Relaxed structures from a DFT study of these cases:
- tricarbonyl(2,3-dimethylbutadiene)ruthenium adsorbed on a full inhibitor layer of acetylacetone (enol) (bound by Hacac → C5H7O2* + ½ H2; 2.5 per nm²) on bare Ru(0001)
- the reaction Ru(dmbd)(CO)3 → C9H9O3Ru* + H* (by C-H scission; Ru(dmbd)(CO)3 = tricarbonyl(2,3-dimethylbutadiene)ruthenium) at a full inhibitor layer of acetylacetone (enol) (bound by Hacac → C5H7O2* + ½ H2; 2.5 per nm²) on bare Ru(0001)
- the reaction Ru(dmbd)(CO)3 → Ru(dmbd)(CO)2* + CO* (Ru(dmbd)(CO)3 = tricarbonyl(2,3-dimethylbutadiene)ruthenium) at a full inhibitor layer of acetylacetone (enol) (bound by Hacac → C5H7O2* + ½ H2; 2.5 per nm²) on bare Ru(0001)
- tricarbonyl(2,3-dimethylbutadiene)ruthenium adsorbed on a full inhibitor layer of acetylacetone (enol) (bound by Hacac → C5H7O2* + ½ H2; 2.5 per nm²), less one molecule per cell, on bare Ru(0001)
- the reaction Ru(dmbd)(CO)3 → C9H9O3Ru* + H* (by C-H scission; Ru(dmbd)(CO)3 = tricarbonyl(2,3-dimethylbutadiene)ruthenium) at a full inhibitor layer of acetylacetone (enol) (bound by Hacac → C5H7O2* + ½ H2; 2.5 per nm²), less one molecule per cell, on bare Ru(0001)
- the reaction Ru(dmbd)(CO)3 → Ru(dmbd)(CO)3* (between the inhibitors; Ru(dmbd)(CO)3 = tricarbonyl(2,3-dimethylbutadiene)ruthenium) at a full inhibitor layer of acetylacetone (enol) (bound by Hacac → C5H7O2* + ½ H2; 2.5 per nm²), less one molecule per cell, on bare Ru(0001)
- the reaction [C5H7O2]* + Ru(dmbd)(CO)3 → [C5H7O2]Ru(dmbd)(CO)2* + CO (Ru(dmbd)(CO)3 = tricarbonyl(2,3-dimethylbutadiene)ruthenium) at a full inhibitor layer of acetylacetone (enol) (bound by Hacac → C5H7O2* + ½ H2; 2.5 per nm²), less one molecule per cell, on bare Ru(0001)
- the reaction Ru(dmbd)(CO)3 → Ru(dmbd)(CO)2* + CO* (Ru(dmbd)(CO)3 = tricarbonyl(2,3-dimethylbutadiene)ruthenium) at a full inhibitor layer of acetylacetone (enol) (bound by Hacac → C5H7O2* + ½ H2; 2.5 per nm²), less one molecule per cell, on bare Ru(0001)

They can include metastable forms and reference structures, such as a clean host or a free molecule. Learned potentials proposed many of the starting structures, and made any amorphous part.

A slab (C15H21O6Ru100), relaxed in r2SCAN+rVV10 with the first 50 atoms held:
142
Lattice="13.485 0 0 -6.7425 11.6784 0 0 0 25" pbc="T T F"
Ru 0 1.557 6
Ru 2.697 1.557 6
Ru 5.394 1.557 6
Ru 8.091 1.557 6
Ru 10.788 1.557 6
Ru -1.349 3.893 6
Ru 1.348 3.893 6
Ru 4.045 3.893 6
Ru 6.742 3.893 6
Ru 9.439 3.893 6
Ru -2.697 6.229 6
Ru 0 6.229 6
Ru 2.697 6.229 6
Ru 5.394 6.229 6
Ru 8.091 6.229 6
Ru -4.046 8.564 6
Ru -1.349 8.564 6
Ru 1.348 8.564 6
Ru 4.045 8.564 6
Ru 6.742 8.564 6
Ru -5.394 10.9 6
Ru -2.697 10.9 6
Ru 0 10.9 6
Ru 2.697 10.9 6
Ru 5.394 10.9 6
Ru 1.348 0.779 8.126
Ru 4.045 0.779 8.126
Ru 6.742 0.779 8.126
Ru 9.439 0.779 8.126
Ru 12.136 0.779 8.126
Ru 0 3.114 8.126
Ru 2.697 3.114 8.126
Ru 5.394 3.114 8.126
Ru 8.091 3.114 8.126
Ru 10.788 3.114 8.126
Ru -1.349 5.45 8.126
Ru 1.348 5.45 8.126
Ru 4.045 5.45 8.126
Ru 6.742 5.45 8.126
Ru 9.439 5.45 8.126
Ru -2.697 7.786 8.126
Ru 0 7.786 8.126
Ru 2.697 7.786 8.126
Ru 5.394 7.786 8.126
Ru 8.091 7.786 8.126
Ru -4.046 10.121 8.126
Ru -1.349 10.121 8.126
Ru 1.348 10.121 8.126
Ru 4.045 10.121 8.126
Ru 6.742 10.121 8.126
Ru 5.402 1.548 10.247
Ru 2.692 1.553 10.247
Ru -1.352 3.893 10.241
Ru 1.356 3.893 10.239
Ru 4.04 3.896 10.247
Ru 6.741 3.895 10.246
Ru 2.713 6.212 10.246
Ru 5.397 6.23 10.242
Ru 1.345 8.572 10.245
Ru -2.685 10.906 10.244
Ru -0.01 10.905 10.22
Ru 2.694 10.909 10.239
Ru 0.002 1.549 10.258
Ru 8.083 1.551 10.262
Ru 10.801 1.566 10.251
Ru 9.431 3.898 10.267
Ru -2.708 6.228 10.255
Ru 0.013 6.222 10.251
Ru 8.094 6.242 10.266
Ru -4.049 8.559 10.254
Ru -1.351 8.573 10.254
Ru 4.045 8.556 10.265
Ru 6.743 8.568 10.285
Ru -5.398 10.9 10.256
Ru 5.398 10.899 10.265
Ru 1.356 0.809 12.293
Ru 4.022 0.788 12.278
Ru 9.495 0.81 12.287
Ru 12.167 0.803 12.295
Ru -0.002 3.078 12.288
Ru 2.695 3.065 12.278
Ru 5.372 3.087 12.26
Ru 8.06 3.114 12.323
Ru 10.843 3.121 12.281
Ru -1.326 5.435 12.271
Ru 6.741 5.429 12.283
Ru -2.649 7.778 12.302
Ru -0.018 7.819 12.26
Ru 2.653 7.77 12.282
Ru 5.366 7.775 12.324
Ru -1.328 10.122 12.279
Ru 1.391 10.099 12.315
Ru 4.046 10.137 12.291
Ru -4.001 10.151 12.305
Ru 6.725 10.159 12.327
Ru 1.303 5.434 12.354
Ru 9.471 5.42 12.361
Ru 8.075 7.815 12.406
Ru 6.692 0.798 12.465
Ru 4.088 5.379 12.454
O 9.449 0.81 14.395
C 4.818 5.93 14.44
C 2.308 6.162 14.443
O 2.478 7.485 14.378
O -2.759 7.683 14.418
C 2.163 10.169 14.355
H 6.735 10.647 14.375
C 1.782 11.543 14.415
C 7.137 0.246 14.541
C 6.702 1.603 14.486
H 6.912 5.271 14.465
C 3.513 5.359 14.548
C 9.733 5.512 14.536
C 1.008 5.602 14.545
C -3.862 6.938 14.471
O 4.955 7.344 14.494
C 8.246 9.037 14.451
O -4.071 9.797 14.479
H 3.239 10.016 14.544
H 8.561 2.104 14.642
O 7.698 2.623 14.564
C 8.35 7.628 14.565
H 3.981 7.653 14.554
H -3.328 9.09 14.552
H 4.84 2.717 14.746
H 0.218 6.291 14.835
H -2.775 5.16 14.861
H 1.547 9.439 14.868
H -0.286 11.176 14.933
H 3.413 4.369 14.981
H 0.925 4.605 14.963
H 8.907 4.977 14.997
H 7.512 7.113 15.003
C 7.076 9.782 15
C 5.995 5.275 15.085
H 4.792 1.043 15.228
C 5.431 1.928 15.22
H 6.237 9.117 15.18
H 5.794 4.242 15.322
H 7.382 10.27 15.933
H 6.244 5.805 16.011
H 5.657 2.218 16.254

A slab (C24H31O9Ru101), relaxed in r2SCAN+rVV10 with the first 50 atoms held:
165
Lattice="13.485 0 0 -6.7425 11.6784 0 0 0 27.5" pbc="T T F"
Ru 0 1.557 6
Ru 2.697 1.557 6
Ru 5.394 1.557 6
Ru 8.091 1.557 6
Ru 10.788 1.557 6
Ru -1.349 3.893 6
Ru 1.348 3.893 6
Ru 4.045 3.893 6
Ru 6.742 3.893 6
Ru 9.439 3.893 6
Ru -2.697 6.229 6
Ru 0 6.229 6
Ru 2.697 6.229 6
Ru 5.394 6.229 6
Ru 8.091 6.229 6
Ru -4.046 8.564 6
Ru -1.349 8.564 6
Ru 1.348 8.564 6
Ru 4.045 8.564 6
Ru 6.742 8.564 6
Ru -5.394 10.9 6
Ru -2.697 10.9 6
Ru 0 10.9 6
Ru 2.697 10.9 6
Ru 5.394 10.9 6
Ru 1.348 0.779 8.126
Ru 4.045 0.779 8.126
Ru 6.742 0.779 8.126
Ru 9.439 0.779 8.126
Ru 12.136 0.779 8.126
Ru 0 3.114 8.126
Ru 2.697 3.114 8.126
Ru 5.394 3.114 8.126
Ru 8.091 3.114 8.126
Ru 10.788 3.114 8.126
Ru -1.349 5.45 8.126
Ru 1.348 5.45 8.126
Ru 4.045 5.45 8.126
Ru 6.742 5.45 8.126
Ru 9.439 5.45 8.126
Ru -2.697 7.786 8.126
Ru 0 7.786 8.126
Ru 2.697 7.786 8.126
Ru 5.394 7.786 8.126
Ru 8.091 7.786 8.126
Ru -4.046 10.121 8.126
Ru -1.349 10.121 8.126
Ru 1.348 10.121 8.126
Ru 4.045 10.121 8.126
Ru 6.742 10.121 8.126
Ru -0.007 1.563 10.236
Ru 2.695 1.564 10.23
Ru 5.382 1.553 10.242
Ru 1.358 3.9 10.227
Ru 4.051 3.914 10.244
Ru 2.708 6.225 10.246
Ru 5.398 6.231 10.236
Ru -4.045 8.554 10.237
Ru -1.353 8.561 10.245
Ru 1.345 8.578 10.236
Ru -5.395 10.896 10.237
Ru -2.693 10.901 10.236
Ru 0.006 10.907 10.236
Ru 2.711 10.907 10.236
Ru 8.1 1.551 10.265
Ru 10.786 1.562 10.265
Ru -1.349 3.884 10.269
Ru 6.759 3.896 10.258
Ru 9.456 3.896 10.271
Ru -2.706 6.215 10.251
Ru 0.013 6.21 10.258
Ru 8.092 6.235 10.259
Ru 4.041 8.571 10.254
Ru 6.745 8.561 10.262
Ru 5.381 10.895 10.255
Ru -0.015 7.781 12.248
Ru 1.357 0.73 12.306
Ru 12.109 0.745 12.322
Ru 6.685 0.751 12.265
Ru 2.689 3.095 12.298
Ru 5.407 3.117 12.268
Ru 8.095 3.104 12.322
Ru 6.744 5.437 12.283
Ru -1.326 5.471 12.325
Ru 1.34 5.482 12.343
Ru -2.661 7.765 12.294
Ru 2.675 7.827 12.284
Ru 5.369 7.786 12.291
Ru 8.072 7.779 12.338
Ru -4.025 10.135 12.275
Ru -1.357 10.126 12.254
Ru 1.298 10.102 12.309
Ru 4.041 10.133 12.276
Ru 6.711 10.107 12.314
Ru 3.952 0.799 12.366
Ru 10.788 3.103 12.371
Ru 4.075 5.441 12.415
Ru 9.442 5.444 12.36
Ru 9.454 0.816 12.461
Ru 0.097 3.097 12.451
C -1.272 3.868 13.708
C 0.3 1.42 13.884
C 3.962 2.307 13.902
H 6.186 10.287 14.136
O 6.614 0.556 14.344
O 5.026 2.799 14.344
O 12.71 0.999 14.392
H 6.952 5.218 14.443
C 4.908 6.019 14.446
C -3.993 7.028 14.447
O 2.65 7.689 14.403
O -2.868 7.757 14.416
C 8.157 9.138 14.378
O -4.137 9.827 14.407
C 0.705 10.006 14.422
C 0.916 11.413 14.402
H 7.241 1.983 14.532
O 8.043 2.601 14.514
C 3.59 5.511 14.542
C 9.582 5.613 14.543
C 1.113 5.867 14.506
C 2.433 6.373 14.451
O 5.085 7.423 14.458
C 8.228 7.728 14.496
H 4.113 7.771 14.535
H -3.413 9.06 14.506
C 8.969 0.336 14.551
C 9.156 1.743 14.624
Ru 2.204 1.762 14.681
H -0.325 9.719 14.656
H 0.339 6.582 14.784
O -1.236 4.14 14.884
H 3.438 4.508 14.915
H 0.973 4.872 14.908
H -2.943 5.273 14.904
H 7.377 7.232 14.925
H 1.456 9.372 14.88
C 6.98 9.907 14.866
H 8.738 5.098 14.987
H 3.006 11.403 14.996
C 6.061 5.321 15.092
H 5.79 4.317 15.385
H -6.174 10.816 15.36
H 10.283 3.339 15.505
H 6.372 9.28 15.519
H 11.093 1.774 15.554
C 10.132 2.275 15.616
H -2.946 11.396 15.815
H 6.377 5.893 15.971
C 2.958 0.339 16.106
H 0.144 2.819 16.289
H 5.403 1.362 16.42
C 0.94 2.087 16.384
H -4.62 11.457 16.513
C 3.29 1.626 16.639
H 9.696 2.098 16.609
H 0.593 1.107 16.702
C 2.23 2.559 16.778
H 4.957 2.992 16.944
C 4.703 1.937 17.024
H 1.645 4.612 16.982
H 3.395 4.366 17.117
C 2.42 3.934 17.338
H 4.836 1.641 18.07
H 2.327 3.882 18.429

A slab (C24H31O9Ru101), relaxed in r2SCAN+rVV10 with the first 50 atoms held:
165
Lattice="13.485 0 0 -6.7425 11.6784 0 0 0 27.5" pbc="T T F"
Ru 0 1.557 6
Ru 2.697 1.557 6
Ru 5.394 1.557 6
Ru 8.091 1.557 6
Ru 10.788 1.557 6
Ru -1.349 3.893 6
Ru 1.348 3.893 6
Ru 4.045 3.893 6
Ru 6.742 3.893 6
Ru 9.439 3.893 6
Ru -2.697 6.229 6
Ru 0 6.229 6
Ru 2.697 6.229 6
Ru 5.394 6.229 6
Ru 8.091 6.229 6
Ru -4.046 8.564 6
Ru -1.349 8.564 6
Ru 1.348 8.564 6
Ru 4.045 8.564 6
Ru 6.742 8.564 6
Ru -5.394 10.9 6
Ru -2.697 10.9 6
Ru 0 10.9 6
Ru 2.697 10.9 6
Ru 5.394 10.9 6
Ru 1.348 0.779 8.126
Ru 4.045 0.779 8.126
Ru 6.742 0.779 8.126
Ru 9.439 0.779 8.126
Ru 12.136 0.779 8.126
Ru 0 3.114 8.126
Ru 2.697 3.114 8.126
Ru 5.394 3.114 8.126
Ru 8.091 3.114 8.126
Ru 10.788 3.114 8.126
Ru -1.349 5.45 8.126
Ru 1.348 5.45 8.126
Ru 4.045 5.45 8.126
Ru 6.742 5.45 8.126
Ru 9.439 5.45 8.126
Ru -2.697 7.786 8.126
Ru 0 7.786 8.126
Ru 2.697 7.786 8.126
Ru 5.394 7.786 8.126
Ru 8.091 7.786 8.126
Ru -4.046 10.121 8.126
Ru -1.349 10.121 8.126
Ru 1.348 10.121 8.126
Ru 4.045 10.121 8.126
Ru 6.742 10.121 8.126
Ru 2.693 1.56 10.222
Ru 5.38 1.556 10.249
Ru 1.35 3.901 10.238
Ru 4.057 3.913 10.238
Ru -2.709 6.215 10.25
Ru 2.708 6.227 10.244
Ru 5.401 6.231 10.232
Ru -4.046 8.554 10.245
Ru -1.354 8.562 10.246
Ru 1.345 8.578 10.234
Ru -5.396 10.894 10.23
Ru -2.697 10.902 10.234
Ru 0.001 10.908 10.235
Ru 2.711 10.909 10.233
Ru -0.004 1.567 10.251
Ru 8.099 1.551 10.265
Ru 10.787 1.562 10.264
Ru -1.348 3.883 10.264
Ru 6.756 3.895 10.264
Ru 9.454 3.894 10.27
Ru 0.013 6.21 10.256
Ru 8.088 6.239 10.26
Ru 4.042 8.571 10.255
Ru 6.746 8.568 10.259
Ru 5.379 10.895 10.253
Ru -0.012 7.78 12.249
Ru 1.348 0.72 12.312
Ru 12.111 0.736 12.329
Ru 6.686 0.751 12.266
Ru 2.692 3.115 12.275
Ru 5.403 3.115 12.29
Ru 8.096 3.101 12.324
Ru 6.743 5.438 12.285
Ru -1.324 5.473 12.319
Ru 1.343 5.5 12.339
Ru -2.66 7.754 12.289
Ru 2.681 7.837 12.277
Ru 5.381 7.798 12.293
Ru -4.03 10.127 12.294
Ru -1.363 10.131 12.255
Ru 1.292 10.104 12.304
Ru 4.063 10.132 12.274
Ru 6.709 10.119 12.277
Ru 3.937 0.799 12.379
Ru 10.784 3.1 12.37
Ru 4.079 5.442 12.406
Ru 9.436 5.434 12.351
Ru 8.065 7.808 12.368
Ru 9.454 0.811 12.459
Ru 0.119 3.079 12.496
C -1.279 3.871 13.699
C 0.229 1.41 13.883
C 3.959 2.267 13.887
O 6.625 0.556 14.34
O 12.695 0.93 14.437
O 4.996 2.738 14.4
C 4.898 6.006 14.438
C 2.435 6.44 14.435
C -3.948 6.947 14.442
O 5.105 7.404 14.443
O -2.817 7.665 14.405
O 2.696 7.748 14.398
O -4.08 9.754 14.434
C 0.704 10.005 14.417
C 0.923 11.41 14.398
H 7.251 1.971 14.539
O 8.053 2.592 14.523
H 6.926 5.174 14.463
C 3.564 5.54 14.521
C 9.588 5.535 14.532
C 1.091 5.996 14.472
C 8.283 7.65 14.523
H 4.138 7.777 14.526
H -3.356 8.998 14.508
C 8.209 9.055 14.451
C 8.977 0.329 14.55
C 9.165 1.734 14.633
Ru 2.056 2.049 14.619
H 0.352 6.752 14.739
H -0.329 9.725 14.65
H 6.884 10.761 14.725
O -1.271 4.2 14.862
H 3.376 4.535 14.87
H 0.897 5.014 14.874
H -2.948 5.162 14.884
H 7.435 7.144 14.947
H 1.451 9.367 14.876
H 8.727 5.045 14.97
H 3.014 11.392 14.989
C 6.03 5.29 15.101
H 6.181 9.158 15.074
C 7.079 9.764 15.117
H 5.74 4.289 15.39
H 10.303 3.319 15.527
H 11.097 1.745 15.568
C 10.142 2.256 15.63
H -4.172 11.225 15.884
H 6.339 5.857 15.985
C 2.096 0.481 16.13
H 4.77 0.472 16.239
H 0.534 3.876 16.246
H 7.351 9.899 16.172
C 0.977 2.891 16.299
H 1.077 0.405 16.49
C 2.94 1.524 16.588
H 0.256 2.13 16.579
H 9.701 2.078 16.62
C 2.338 2.81 16.711
H 5.019 2.127 16.78
C 4.38 1.253 16.893
H 4.107 4.047 16.979
H 2.564 4.921 17.029
C 3.063 3.987 17.285
H 4.458 0.901 17.927
H 3.05 3.898 18.377

A slab (C24H31O9Ru101), relaxed in r2SCAN+rVV10 with the first 50 atoms held:
165
Lattice="13.485 0 0 -6.7425 11.6784 0 0 0 27.5" pbc="T T F"
Ru 0 1.557 6
Ru 2.697 1.557 6
Ru 5.394 1.557 6
Ru 8.091 1.557 6
Ru 10.788 1.557 6
Ru -1.349 3.893 6
Ru 1.348 3.893 6
Ru 4.045 3.893 6
Ru 6.742 3.893 6
Ru 9.439 3.893 6
Ru -2.697 6.229 6
Ru 0 6.229 6
Ru 2.697 6.229 6
Ru 5.394 6.229 6
Ru 8.091 6.229 6
Ru -4.046 8.564 6
Ru -1.349 8.564 6
Ru 1.348 8.564 6
Ru 4.045 8.564 6
Ru 6.742 8.564 6
Ru -5.394 10.9 6
Ru -2.697 10.9 6
Ru 0 10.9 6
Ru 2.697 10.9 6
Ru 5.394 10.9 6
Ru 1.348 0.779 8.126
Ru 4.045 0.779 8.126
Ru 6.742 0.779 8.126
Ru 9.439 0.779 8.126
Ru 12.136 0.779 8.126
Ru 0 3.114 8.126
Ru 2.697 3.114 8.126
Ru 5.394 3.114 8.126
Ru 8.091 3.114 8.126
Ru 10.788 3.114 8.126
Ru -1.349 5.45 8.126
Ru 1.348 5.45 8.126
Ru 4.045 5.45 8.126
Ru 6.742 5.45 8.126
Ru 9.439 5.45 8.126
Ru -2.697 7.786 8.126
Ru 0 7.786 8.126
Ru 2.697 7.786 8.126
Ru 5.394 7.786 8.126
Ru 8.091 7.786 8.126
Ru -4.046 10.121 8.126
Ru -1.349 10.121 8.126
Ru 1.348 10.121 8.126
Ru 4.045 10.121 8.126
Ru 6.742 10.121 8.126
Ru 0.01 1.543 10.218
Ru 2.677 1.57 10.23
Ru 5.409 1.561 10.245
Ru 8.102 1.56 10.245
Ru -1.368 3.903 10.222
Ru 1.373 3.898 10.242
Ru 4.036 3.882 10.248
Ru 6.736 3.894 10.231
Ru 9.434 3.893 10.228
Ru -2.713 6.222 10.249
Ru 2.709 6.221 10.247
Ru 5.394 6.222 10.237
Ru 8.089 6.233 10.247
Ru 1.347 8.573 10.24
Ru -2.701 10.894 10.249
Ru 2.709 10.892 10.237
Ru 5.399 10.9 10.249
Ru 10.81 1.565 10.277
Ru 0.013 6.224 10.255
Ru -4.053 8.554 10.256
Ru -1.344 8.575 10.272
Ru 4.049 8.561 10.262
Ru 6.745 8.559 10.277
Ru -5.395 10.916 10.258
Ru 0.001 10.899 10.257
Ru 1.376 0.769 12.342
Ru 4.076 0.807 12.337
Ru 6.796 0.79 12.314
Ru 9.473 0.754 12.284
Ru 2.714 3.048 12.33
Ru -0.001 3.111 12.268
Ru 5.425 3.104 12.278
Ru 8.083 3.124 12.281
Ru 6.756 5.4 12.27
Ru 9.476 5.397 12.347
Ru -1.339 5.468 12.264
Ru -2.661 7.754 12.293
Ru -0.005 7.776 12.267
Ru 2.683 7.833 12.286
Ru 5.378 7.763 12.321
Ru -4.067 10.112 12.297
Ru -1.35 10.132 12.317
Ru 1.36 10.149 12.331
Ru 6.706 10.149 12.301
Ru 4.062 10.152 12.279
Ru 12.219 0.787 12.364
Ru 10.841 3.056 12.419
Ru 4.088 5.371 12.436
Ru 1.316 5.477 12.351
Ru 8.057 7.806 12.42
H 9.422 2.389 13.366
C -1.31 2.396 13.858
H -0.443 3.209 13.98
C -2.443 11.671 14.101
O 7.085 0.826 14.41
C 4.761 5.833 14.44
C 2.302 6.379 14.428
O -2.762 7.61 14.401
O 2.62 7.673 14.381
C 3.394 5.431 14.526
C 9.821 5.406 14.523
C 0.929 6.004 14.476
C -3.833 6.818 14.464
O 5.048 7.225 14.489
C 8.161 8.834 14.471
O -4.185 9.631 14.451
C 1.181 10.262 14.481
O -1.804 10.729 14.532
H 6.799 5.089 14.581
C 8.341 7.435 14.568
H 4.115 7.644 14.563
H -3.402 8.981 14.554
H 0.288 9.635 14.633
H 6.822 10.527 14.644
Ru 2.881 1.305 14.69
H 0.249 6.832 14.696
H -2.668 5.077 14.814
H 10.182 1.056 14.866
H 1.107 3.178 14.88
H 3.171 4.444 14.911
H 9.023 4.823 14.973
H 0.666 5.087 14.993
H 7.537 6.858 14.996
H 1.993 9.763 15.01
C 12.202 1.736 15.119
H 5.555 3.969 15.096
C 5.829 5.021 15.099
H 6.114 8.944 15.105
C 7.013 9.547 15.116
C 0.888 11.563 15.089
H 7.232 2.11 15.374
C 10.981 1.012 15.605
C 1.042 2.509 15.731
H 4.439 11.635 15.82
C 3.92 2.193 15.95
C -0.176 1.835 15.996
C 2.463 0.127 16.082
H 5.981 5.345 16.136
H 7.29 9.766 16.152
O 7.48 2.469 16.274
C 7.939 0.157 16.454
H 10.601 1.458 16.53
H 1.552 2.864 16.62
O 4.497 2.657 16.839
C 7.853 1.418 16.987
O -4.399 11.145 17.017
H 1.563 11.031 17.073
H 13.013 0.118 17.279
C -0.306 1.197 17.354
H 12.324 1.602 17.903
H 0.589 1.353 17.95
C 8.195 1.747 18.392
H 8.99 2.497 18.414
H 8.511 0.865 18.944
H 7.325 2.192 18.88

A slab (C24H31O9Ru101), relaxed in r2SCAN+rVV10 with the first 50 atoms held:
165
Lattice="13.485 0 0 -6.7425 11.6784 0 0 0 27.5" pbc="T T F"
Ru 0 1.557 6
Ru 2.697 1.557 6
Ru 5.394 1.557 6
Ru 8.091 1.557 6
Ru 10.788 1.557 6
Ru -1.349 3.893 6
Ru 1.348 3.893 6
Ru 4.045 3.893 6
Ru 6.742 3.893 6
Ru 9.439 3.893 6
Ru -2.697 6.229 6
Ru 0 6.229 6
Ru 2.697 6.229 6
Ru 5.394 6.229 6
Ru 8.091 6.229 6
Ru -4.046 8.564 6
Ru -1.349 8.564 6
Ru 1.348 8.564 6
Ru 4.045 8.564 6
Ru 6.742 8.564 6
Ru -5.394 10.9 6
Ru -2.697 10.9 6
Ru 0 10.9 6
Ru 2.697 10.9 6
Ru 5.394 10.9 6
Ru 1.348 0.779 8.126
Ru 4.045 0.779 8.126
Ru 6.742 0.779 8.126
Ru 9.439 0.779 8.126
Ru 12.136 0.779 8.126
Ru 0 3.114 8.126
Ru 2.697 3.114 8.126
Ru 5.394 3.114 8.126
Ru 8.091 3.114 8.126
Ru 10.788 3.114 8.126
Ru -1.349 5.45 8.126
Ru 1.348 5.45 8.126
Ru 4.045 5.45 8.126
Ru 6.742 5.45 8.126
Ru 9.439 5.45 8.126
Ru -2.697 7.786 8.126
Ru 0 7.786 8.126
Ru 2.697 7.786 8.126
Ru 5.394 7.786 8.126
Ru 8.091 7.786 8.126
Ru -4.046 10.121 8.126
Ru -1.349 10.121 8.126
Ru 1.348 10.121 8.126
Ru 4.045 10.121 8.126
Ru 6.742 10.121 8.126
Ru 0.009 1.542 10.218
Ru 2.675 1.569 10.23
Ru 5.409 1.561 10.246
Ru 8.102 1.56 10.245
Ru -1.367 3.903 10.222
Ru 1.373 3.9 10.24
Ru 4.038 3.883 10.247
Ru 6.736 3.894 10.232
Ru 9.435 3.894 10.229
Ru -2.712 6.221 10.249
Ru 2.708 6.221 10.247
Ru 5.394 6.223 10.238
Ru 8.089 6.233 10.249
Ru 1.347 8.574 10.241
Ru -2.701 10.895 10.25
Ru 2.709 10.892 10.239
Ru 5.397 10.9 10.248
Ru 10.809 1.564 10.278
Ru 0.013 6.224 10.255
Ru -4.053 8.554 10.256
Ru -1.345 8.575 10.272
Ru 4.049 8.561 10.262
Ru 6.744 8.559 10.278
Ru -5.395 10.916 10.257
Ru 0.001 10.899 10.258
Ru 1.378 0.771 12.34
Ru 4.072 0.805 12.333
Ru 6.794 0.791 12.313
Ru 9.469 0.757 12.284
Ru 0 3.11 12.265
Ru 2.715 3.051 12.325
Ru 5.421 3.104 12.278
Ru 8.084 3.123 12.28
Ru 6.755 5.4 12.27
Ru 9.477 5.399 12.348
Ru -1.339 5.466 12.266
Ru -2.662 7.755 12.292
Ru -0.006 7.777 12.267
Ru 2.68 7.831 12.286
Ru 5.377 7.764 12.32
Ru -4.066 10.112 12.295
Ru -1.352 10.131 12.316
Ru 1.361 10.151 12.334
Ru 4.059 10.152 12.281
Ru 6.706 10.15 12.306
Ru 12.217 0.792 12.362
Ru 10.839 3.055 12.422
Ru 4.084 5.373 12.435
Ru 1.316 5.477 12.352
Ru 8.059 7.8 12.413
H 9.422 2.391 13.371
C -1.303 2.389 13.859
H -0.449 3.212 13.982
C -2.452 11.669 14.1
O 7.059 0.822 14.409
C 4.759 5.835 14.444
C 2.297 6.373 14.428
O -2.771 7.614 14.402
O 2.611 7.668 14.379
O -4.191 9.635 14.449
C 3.394 5.428 14.526
C 9.811 5.41 14.525
C 0.926 5.991 14.48
C -3.843 6.823 14.464
O 5.043 7.225 14.496
C 8.155 8.841 14.463
C 1.18 10.268 14.486
O -1.817 10.726 14.533
H 6.8 5.092 14.577
C 8.331 7.442 14.564
H 4.11 7.642 14.567
H -3.409 8.982 14.554
H 0.283 9.642 14.617
H 6.786 10.524 14.57
Ru 2.882 1.315 14.685
H 0.241 6.815 14.698
H -2.678 5.083 14.819
H 10.203 1.039 14.867
H 1.113 3.179 14.872
H 3.174 4.44 14.912
H 9.012 4.828 14.972
H 0.671 5.073 14.998
H 7.524 6.866 14.991
H 1.986 9.767 15.021
C 12.215 1.733 15.122
H 5.556 3.967 15.084
C 5.829 5.019 15.094
H 6.109 8.943 15.095
C 6.997 9.562 15.076
C 0.886 11.57 15.086
H 7.227 2.12 15.353
C 11.008 0.98 15.598
C 1.046 2.523 15.733
H 4.481 11.598 15.773
C 3.94 2.187 15.94
C -0.168 1.846 16.002
C 2.457 0.136 16.074
H 5.982 5.334 16.134
H 7.272 9.835 16.1
O 7.503 2.494 16.238
C 7.968 0.185 16.439
H 10.635 1.389 16.541
H 1.563 2.882 16.617
O 4.532 2.636 16.826
C 7.898 1.453 16.955
O -4.411 11.153 17.008
H 1.612 11.068 17.061
H 13.005 0.145 17.304
C -0.299 1.222 17.366
H 12.34 1.647 17.914
H 0.602 1.374 17.957
C 8.284 1.806 18.343
H 9.053 2.582 18.326
H 8.65 0.94 18.889
H 7.42 2.226 18.863
